Relaxed structures: P212121 KAs(001) on Pm-3m BaSnO3(100)

2 cells of KAs(001) on 5 of BaSnO3(100), with [1-10] along [012]; the film is strained by +1.8% and −1.7% in the plane and +0.0% along its normal. The learned potential PET-MAD placed the film on the substrate, for up to three pairs of terminations. DFT then relaxed up to 6 Å on each side of the interface, with the rest of the substrate held and the rest of the film rigid, and the same atoms of each slab alone.

The interface (32 As, 25 Ba, 32 K, 75 O and 25 Sn atoms), relaxed in r2SCAN+rVV10:
189
Lattice="4.1233 8.2465 0 -8.2465 4.1233 0 0 0 56" pbc="T T F"
O -2.065 2.06 6.707
O -6.188 6.183 6.707
O -2.065 6.183 6.707
O 2.059 6.183 6.707
O -2.065 10.307 6.707
Ba -8.245 4.122 6.831
Ba -4.122 4.122 6.831
Ba 0.001 4.122 6.831
Ba -4.122 8.245 6.831
Ba 0.001 8.245 6.831
Sn -2.063 2.059 8.746
Sn -6.186 6.183 8.746
Sn -2.063 6.183 8.746
Sn 2.061 6.183 8.746
Sn -2.063 10.306 8.746
O 0 2.06 8.767
O -6.184 4.122 8.768
O -2.061 4.122 8.768
O -4.123 6.183 8.767
O 0 6.183 8.767
O -6.184 8.245 8.768
O -2.061 8.245 8.768
O 2.062 8.245 8.768
O -4.123 10.307 8.767
O 0 10.307 8.767
O -2.063 2.062 10.817
Ba -4.126 4.12 10.846
Ba -0.003 4.12 10.846
O -6.186 6.185 10.817
O -2.063 6.185 10.817
O 2.061 6.185 10.817
Ba -4.126 8.244 10.846
Ba -0.002 8.244 10.846
Ba 4.121 8.244 10.846
O -2.063 10.309 10.817
O -4.123 2.062 12.88
Sn -2.062 2.062 12.88
O 0 2.062 12.88
O -6.185 4.123 12.88
O -2.062 4.123 12.88
O 2.062 4.123 12.88
Sn -6.185 6.185 12.88
O -4.123 6.185 12.88
Sn -2.062 6.185 12.88
O 0 6.185 12.88
Sn 2.062 6.185 12.88
O -2.062 8.247 12.88
O 2.062 8.246 12.88
O -4.123 10.308 12.88
Sn -2.062 10.308 12.88
Ba 0 0 14.942
O -2.062 2.062 14.942
Ba -4.123 4.123 14.942
Ba 0 4.123 14.942
O -6.185 6.185 14.942
O -2.062 6.185 14.942
O 2.062 6.185 14.942
Ba -4.123 8.246 14.942
Ba 0 8.246 14.942
O -2.062 10.308 14.942
O -4.123 2.062 17.003
Sn -2.062 2.062 17.003
O 0 2.062 17.003
O -6.185 4.123 17.003
O -2.062 4.123 17.003
O 2.062 4.123 17.003
Sn -6.185 6.185 17.003
O -4.123 6.185 17.003
Sn -2.062 6.185 17.003
O 0 6.185 17.003
Sn 2.062 6.185 17.003
O -2.062 8.247 17.003
O 2.062 8.246 17.003
O -4.123 10.308 17.003
Sn -2.062 10.308 17.003
Ba 0 0 19.065
O -2.062 2.062 19.065
Ba -4.123 4.123 19.065
Ba 0 4.123 19.065
O -6.185 6.185 19.065
O -2.062 6.185 19.065
O 2.062 6.185 19.065
Ba -4.123 8.246 19.065
Ba 0 8.246 19.065
O -2.062 10.308 19.065
Sn -2.055 2.065 21.128
O 0 2.063 21.103
Sn -6.188 6.183 21.113
O -4.125 6.184 21.149
Sn -2.059 6.193 21.116
O 0.005 6.177 21.132
Sn 2.06 6.188 21.137
O -2.063 8.249 21.097
O 2.051 8.247 21.14
O -6.172 8.252 21.133
O -4.127 10.321 21.141
Sn -2.059 10.304 21.123
O -4.117 2.065 21.154
O -6.182 4.118 21.151
O -2.061 4.129 21.152
O -2.002 2.04 23.197
Ba -4.114 4.114 23.215
Ba 0.019 4.141 23.212
O -6.25 6.222 23.153
O 2.059 6.195 23.238
O -2.016 6.257 23.164
Ba 0.03 8.245 23.226
Ba 4.095 8.23 23.214
Ba -4.14 8.27 23.195
O -2.084 10.232 23.18
O -6.254 4.123 25.141
O -1.997 4.148 25.204
Sn -6.18 6.155 25.167
O -4.123 6.218 25.163
Sn -2.062 6.18 25.183
Sn -2.041 10.323 25.216
O 0.006 10.274 25.222
Sn -2.062 2.098 25.251
Sn 2.056 6.195 25.346
O 2.046 4.092 25.352
O -0.016 6.211 25.395
O 2.075 8.276 25.412
O -4.104 10.284 25.388
O 0.016 2.059 25.462
O -2.057 8.236 25.473
K -4.186 8.072 27.037
K -8.114 4.109 27.216
K -0.034 4.112 27.237
K -0.03 8.472 27.277
As -4.675 4.172 28.248
As 2.048 6.259 28.624
As -2.623 3.082 29.025
As -4.012 9.684 29.608
As -0.064 6.309 29.914
As -6.216 4.848 29.981
K -3.355 6.516 30.267
As -1.092 4.153 30.681
K 2.527 8.738 30.67
As -3.018 11.118 31.208
K 2.063 4.793 31.823
K -4.073 3.327 32.029
K -7.292 5.715 32.887
K -1.107 7.776 32.887
As -4.262 6.887 34.039
As 1.923 8.949 34.039
K -1.427 3.924 34.402
K -3.488 10.109 34.402
As -6.261 8.004 34.986
As -0.076 10.065 34.986
As -0.357 0.55 35.731
As -2.419 6.735 35.731
K -5.104 4.647 36.322
K 1.081 6.709 36.322
As 0.616 2.64 36.677
As -1.446 8.825 36.677
K -2.542 1.771 37.839
K -4.603 7.956 37.839
K -1.463 5.57 38.658
K -3.525 11.755 38.658
As -4.495 4.399 39.817
As 1.69 6.46 39.817
K 0.918 3.238 40.173
K -1.143 9.423 40.173
As -2.5 3.28 40.764
As -4.561 9.465 40.764
As -6.34 4.561 41.508
As -0.155 6.622 41.508
K -3.646 6.634 42.098
K 2.539 8.695 42.098
As -1.109 4.524 42.445
As -3.171 10.709 42.445
K -4.148 3.324 43.613
K 2.037 5.386 43.613
K -7.331 5.653 44.456
K -1.146 7.715 44.456
As -4.25 6.855 45.617
As 1.935 8.916 45.617
K -1.482 3.908 45.958
K -3.543 10.093 45.958
As -6.301 7.98 46.474
As -0.116 10.041 46.474
As -0.41 0.523 47.368
As -2.471 6.708 47.368
K -5.344 4.573 47.81
K 0.841 6.635 47.81
As 0.614 2.676 48.197
As -1.448 8.861 48.197
K -2.515 1.997 49.256
K -4.577 8.182 49.256

The strained slab of P212121 KAs(001) alone (32 As and 32 K atoms), relaxed in r2SCAN+rVV10:
64
Lattice="4.1233 8.2465 0 -8.2465 4.1233 0 0 0 35.84" pbc="T T F"
K -1.634 5.784 6.949
K -3.685 11.955 6.944
As -4.505 4.421 7.96
As 1.685 6.481 7.961
K 1.181 3.325 8.353
K -0.882 9.511 8.358
As -2.397 3.297 8.775
As -4.457 9.478 8.78
As -6.287 4.566 9.681
As -0.099 6.629 9.681
K -3.577 6.657 10.24
K 2.615 8.724 10.23
As -1.056 4.484 10.53
As -3.116 10.667 10.534
K -4.057 3.317 11.694
K 2.127 5.386 11.697
K -7.276 5.767 12.551
K -1.091 7.829 12.551
As -4.246 6.939 13.703
As 1.939 9.001 13.703
K -1.411 3.977 14.065
K -3.472 10.162 14.065
As -6.245 8.056 14.649
As -0.06 10.118 14.649
As -0.341 0.603 15.395
As -2.403 6.788 15.395
K -5.087 4.7 15.985
K 1.097 6.761 15.985
As 0.632 2.692 16.34
As -1.429 8.877 16.34
K -2.526 1.824 17.502
K -4.587 8.009 17.502
K -1.447 5.623 18.321
K -3.509 11.808 18.321
As -4.479 4.451 19.481
As 1.706 6.513 19.481
K 0.935 3.29 19.836
K -1.127 9.475 19.836
As -2.483 3.332 20.428
As -4.545 9.517 20.428
As -6.324 4.613 21.172
As -0.139 6.675 21.172
K -3.629 6.686 21.762
K 2.556 8.748 21.762
As -1.093 4.577 22.109
As -3.154 10.761 22.109
K -4.132 3.376 23.277
K 2.053 5.438 23.277
K -7.315 5.706 24.12
K -1.13 7.767 24.12
As -4.234 6.907 25.28
As 1.951 8.969 25.28
K -1.465 3.961 25.622
K -3.527 10.146 25.622
As -6.285 8.032 26.137
As -0.1 10.094 26.137
As -0.394 0.575 27.032
As -2.455 6.76 27.032
K -5.328 4.625 27.474
K 0.857 6.687 27.474
As 0.63 2.728 27.86
As -1.432 8.913 27.86
K -2.499 2.05 28.919
K -4.561 8.235 28.919

The interface (32 As, 25 Ba, 32 K, 75 O and 25 Sn atoms), relaxed in r2SCAN+rVV10:
189
Lattice="4.1233 8.2465 0 -8.2465 4.1233 0 0 0 56" pbc="T T F"
Sn -2.063 2.06 6.706
O -0.001 2.059 6.687
O -6.182 4.122 6.687
O -2.059 4.122 6.687
Sn -6.187 6.184 6.706
O -4.124 6.182 6.687
Sn -2.063 6.184 6.706
O -0.001 6.182 6.687
Sn 2.06 6.184 6.706
O -6.182 8.245 6.687
O -2.059 8.245 6.687
O 2.064 8.245 6.687
O -4.124 10.306 6.687
Sn -2.063 10.307 6.706
O -0.001 10.306 6.687
O -2.062 2.061 8.732
Ba -4.125 4.12 8.678
Ba -0.002 4.12 8.678
O -6.185 6.184 8.732
O -2.062 6.184 8.732
O 2.062 6.184 8.732
Ba -4.125 8.243 8.678
Ba -0.002 8.243 8.678
Ba 4.122 8.243 8.678
O -2.062 10.307 8.732
O -4.123 2.061 10.788
Sn -2.061 2.06 10.794
O 0.001 2.061 10.788
O -6.183 4.122 10.789
O -2.059 4.122 10.789
Sn -6.184 6.183 10.794
O -4.123 6.184 10.788
Sn -2.061 6.183 10.794
O 0.001 6.184 10.788
Sn 2.062 6.183 10.794
O -6.183 8.245 10.789
O -2.059 8.245 10.789
O 2.064 8.245 10.789
O -4.122 10.308 10.788
Sn -2.061 10.306 10.794
Ba 0 0 12.848
O -2.062 2.062 12.848
Ba -4.123 4.123 12.848
Ba 0 4.123 12.848
O -6.185 6.185 12.848
O -2.062 6.185 12.848
O 2.062 6.185 12.848
Ba -4.123 8.246 12.848
Ba 0 8.246 12.848
O -2.062 10.308 12.848
O -4.123 2.062 14.91
Sn -2.062 2.062 14.91
O 0 2.062 14.91
O -6.185 4.123 14.91
O -2.062 4.123 14.91
O 2.062 4.123 14.91
Sn -6.185 6.185 14.91
O -4.123 6.185 14.91
Sn -2.062 6.185 14.91
O 0 6.185 14.91
Sn 2.062 6.185 14.91
O -2.062 8.247 14.91
O 2.062 8.246 14.91
O -4.123 10.308 14.91
Sn -2.062 10.308 14.91
Ba 0 0 16.972
O -2.062 2.062 16.972
Ba -4.123 4.123 16.972
Ba 0 4.123 16.972
O -6.185 6.185 16.972
O -2.062 6.185 16.972
O 2.062 6.185 16.972
Ba -4.123 8.246 16.972
Ba 0 8.246 16.972
O -2.062 10.308 16.972
O -4.123 2.062 19.033
Sn -2.062 2.062 19.033
O 0 2.062 19.033
O -6.185 4.123 19.033
O -2.062 4.123 19.033
O 2.062 4.123 19.033
Sn -6.185 6.185 19.033
O -4.123 6.185 19.033
Sn -2.062 6.185 19.033
O 0 6.185 19.033
Sn 2.062 6.185 19.033
O -2.062 8.247 19.033
O 2.062 8.246 19.033
O -4.123 10.308 19.033
Sn -2.062 10.308 19.033
Ba 4.118 8.247 21.045
O -2.052 2.069 21.098
Ba -4.11 4.128 21.05
Ba 0.001 4.124 21.078
O -6.19 6.232 21.091
O -2.04 6.184 21.106
O 2.038 6.162 21.106
Ba -4.127 8.243 21.067
Ba 0.004 8.24 21.07
O -2.055 10.274 21.081
O -6.185 4.12 23.012
O -4.104 2.061 23.144
O -4.11 6.19 23.108
O 2.075 8.242 23.129
O -4.141 10.291 23.122
Sn -2.062 10.317 23.128
Sn -2.042 2.05 23.172
O 0.012 2.059 23.157
O -2.05 4.12 23.179
Sn -6.17 6.172 23.16
Sn -2.056 6.193 23.188
O -0.006 6.182 23.203
Sn 2.041 6.183 23.187
O -6.186 8.239 23.24
O -2.057 8.257 23.17
Ba -4.052 4.09 24.986
Ba -4.11 12.319 24.956
Ba -4.125 8.258 25.099
Ba -0.101 8.32 25.133
O -2.082 10.422 25.143
O -2.024 2.033 25.236
Ba 0.026 4.106 25.176
O -6.123 6.015 25.185
O -2.131 6.224 25.241
O 2.081 6.231 25.245
K -6.069 4.498 27.464
K 1.984 6.344 27.817
K -1.694 1.847 27.854
As -0.856 9.609 28.336
As 1.392 3.278 28.445
K -2.633 6.891 28.372
As -0.618 4.51 29.181
As -3.012 10.44 29.246
As 0.571 8.39 29.985
As -5.655 6.032 30.129
K -3.582 3.434 30.611
As -6.881 4.021 30.949
As -0.464 6.312 30.887
K -5.582 9.298 30.881
K 0.058 2.856 31.914
K -1.771 9.212 32.056
K -4.034 6.056 32.93
K 2.151 8.117 32.93
As -2.852 2.998 34.082
As -4.914 9.183 34.082
K -6.923 3.489 34.444
K -0.738 5.55 34.444
As -0.759 2.069 35.028
As -2.821 8.254 35.028
As -4.079 4.382 35.774
As 2.106 6.443 35.774
K -6.201 7.166 36.364
K -0.016 9.227 36.364
As -2.992 6.414 36.719
As 3.193 8.476 36.719
K -1.792 3.367 37.881
K -3.854 9.552 37.881
K -5.585 4.447 38.7
K 0.6 6.509 38.7
As 1.482 3.38 39.86
As -0.58 9.565 39.86
K -0.633 0.83 40.215
K -2.695 7.015 40.215
As -0.61 4.305 40.806
As -2.672 10.49 40.806
As -5.528 6.125 41.551
As 0.657 8.187 41.551
K -3.425 3.339 42.141
K -5.486 9.524 42.141
As -6.634 4.103 42.488
As -0.449 6.164 42.488
K 0.414 3.013 43.656
K -1.647 9.198 43.656
K -4.059 5.988 44.499
K 2.126 8.049 44.499
As -2.885 2.989 45.659
As -4.947 9.173 45.659
K -0.718 5.497 46.001
K -2.78 11.682 46.001
As -0.754 2.022 46.516
As -2.816 8.207 46.516
As -4.07 4.323 47.411
As 2.115 6.385 47.411
K -6.116 6.929 47.853
K 0.069 8.99 47.853
As -2.962 6.434 48.239
As 3.223 8.495 48.239
K -1.627 3.523 49.298
K -3.689 9.708 49.298
